Relaxed structures: Fm-3m TiN(100) on I-42d CuAlTe2(001)

4 cells of TiN(100) on 1 of CuAlTe2(001), with [01-1] along [100]; the film is strained by +0.5% and +0.5% in the plane and +0.0% along its normal. The learned potential PET-MAD placed the film on the substrate, for up to three pairs of terminations. DFT then relaxed up to 6 Å on each side of the interface, with the rest of the substrate held and the rest of the film rigid, and the same atoms of each slab alone.

The interface (7 Al, 7 Cu, 24 N, 14 Te and 24 Ti atoms), relaxed in r2SCAN+rVV10:
76
Lattice="6.0173 0 0 0 6.0173 0 0 0 50.4" pbc="T T F"
Te 4.414 4.869 7.673
Cu 3.63 3.642 9.67
Al 5.474 5.573 9.765
Te 4.419 1.603 11.034
Te 1.518 4.511 10.992
Al 0.026 3.001 12.539
Cu 2.993 6.016 12.491
Te 1.504 1.451 14.02
Te 4.513 4.566 14.02
Cu 0 0 15.515
Al 3.009 3.009 15.515
Te 4.566 1.504 17.011
Te 1.451 4.513 17.011
Al 3.009 0 18.506
Cu 0 3.009 18.506
Te 1.504 1.558 20.001
Te 4.513 4.459 20.001
Al 0 0 21.496
Cu 3.009 3.009 21.496
Te 4.459 1.504 22.991
Te 1.558 4.513 22.991
Al 0.019 2.969 24.473
Cu 3.032 5.998 24.531
Te 1.541 1.492 26.031
Te 4.655 4.603 25.995
Al 2.421 3.738 27.067
Cu 0.63 5.451 27.321
Te 2.14 4.959 29.282
N 0.211 2.894 32.11
N 3.235 2.889 32.121
N 0.205 5.919 32.127
Ti 1.726 1.393 32.237
Ti 1.71 4.389 32.171
Ti 4.729 4.411 32.236
N 3.243 5.925 32.154
Ti 4.734 1.401 32.254
N 1.723 1.398 34.217
N 4.733 1.399 34.223
N 1.723 4.405 34.212
N 4.732 4.406 34.217
Ti 0.233 2.915 34.253
Ti 3.212 2.916 34.252
Ti 0.233 5.896 34.253
Ti 3.214 5.897 34.254
Ti 1.724 1.398 36.317
Ti 4.735 1.4 36.321
Ti 1.722 4.405 36.319
Ti 4.733 4.407 36.317
N 0.218 2.901 36.361
N 3.23 2.901 36.361
N 0.219 5.912 36.362
N 3.23 5.912 36.362
N 1.726 1.398 38.434
N 4.735 1.398 38.434
N 1.726 4.407 38.434
N 4.735 4.407 38.434
Ti 0.219 2.904 38.462
Ti 3.228 2.904 38.462
Ti 0.219 5.912 38.462
Ti 3.228 5.912 38.462
Ti 1.725 1.398 40.539
Ti 4.733 1.398 40.539
Ti 1.725 4.406 40.539
Ti 4.733 4.406 40.539
N 0.222 2.902 40.559
N 3.231 2.902 40.559
N 0.222 5.911 40.559
N 3.231 5.911 40.559
Ti 0.222 2.901 42.535
Ti 3.231 2.901 42.535
Ti 0.222 5.91 42.535
Ti 3.231 5.91 42.535
N 1.728 1.399 42.712
N 4.737 1.399 42.712
N 1.728 4.408 42.712
N 4.737 4.408 42.712

The strained slab of Fm-3m TiN(100) alone (24 N and 24 Ti atoms), relaxed in r2SCAN+rVV10:
48
Lattice="6.0173 0 0 0 6.0173 0 0 0 24" pbc="T T F"
N 0.231 2.909 6.696
N 3.24 2.909 6.696
N 0.231 5.918 6.696
N 3.24 5.918 6.696
Ti 1.735 1.405 6.861
Ti 4.744 1.405 6.86
Ti 1.736 4.414 6.86
Ti 4.744 4.414 6.86
N 1.735 1.405 8.831
N 4.744 1.405 8.831
N 1.736 4.414 8.831
N 4.744 4.414 8.831
Ti 0.231 2.91 8.866
Ti 3.24 2.909 8.866
Ti 0.231 5.918 8.866
Ti 3.24 5.918 8.866
Ti 1.735 1.405 10.921
Ti 4.744 1.405 10.921
Ti 1.736 4.414 10.921
Ti 4.745 4.414 10.921
N 0.231 2.91 10.972
N 3.24 2.91 10.972
N 0.231 5.918 10.972
N 3.24 5.918 10.972
N 1.737 1.405 13.042
N 4.745 1.405 13.042
N 1.737 4.414 13.042
N 4.745 4.414 13.042
Ti 0.23 2.91 13.071
Ti 3.239 2.91 13.071
Ti 0.23 5.919 13.071
Ti 3.239 5.919 13.071
Ti 1.735 1.404 15.148
Ti 4.744 1.404 15.148
Ti 1.735 4.413 15.148
Ti 4.744 4.413 15.148
N 0.233 2.909 15.168
N 3.242 2.909 15.168
N 0.233 5.918 15.168
N 3.242 5.918 15.168
Ti 0.233 2.908 17.144
Ti 3.242 2.908 17.144
Ti 0.233 5.917 17.144
Ti 3.242 5.917 17.144
N 1.739 1.406 17.32
N 4.748 1.406 17.32
N 1.739 4.415 17.32
N 4.748 4.415 17.32
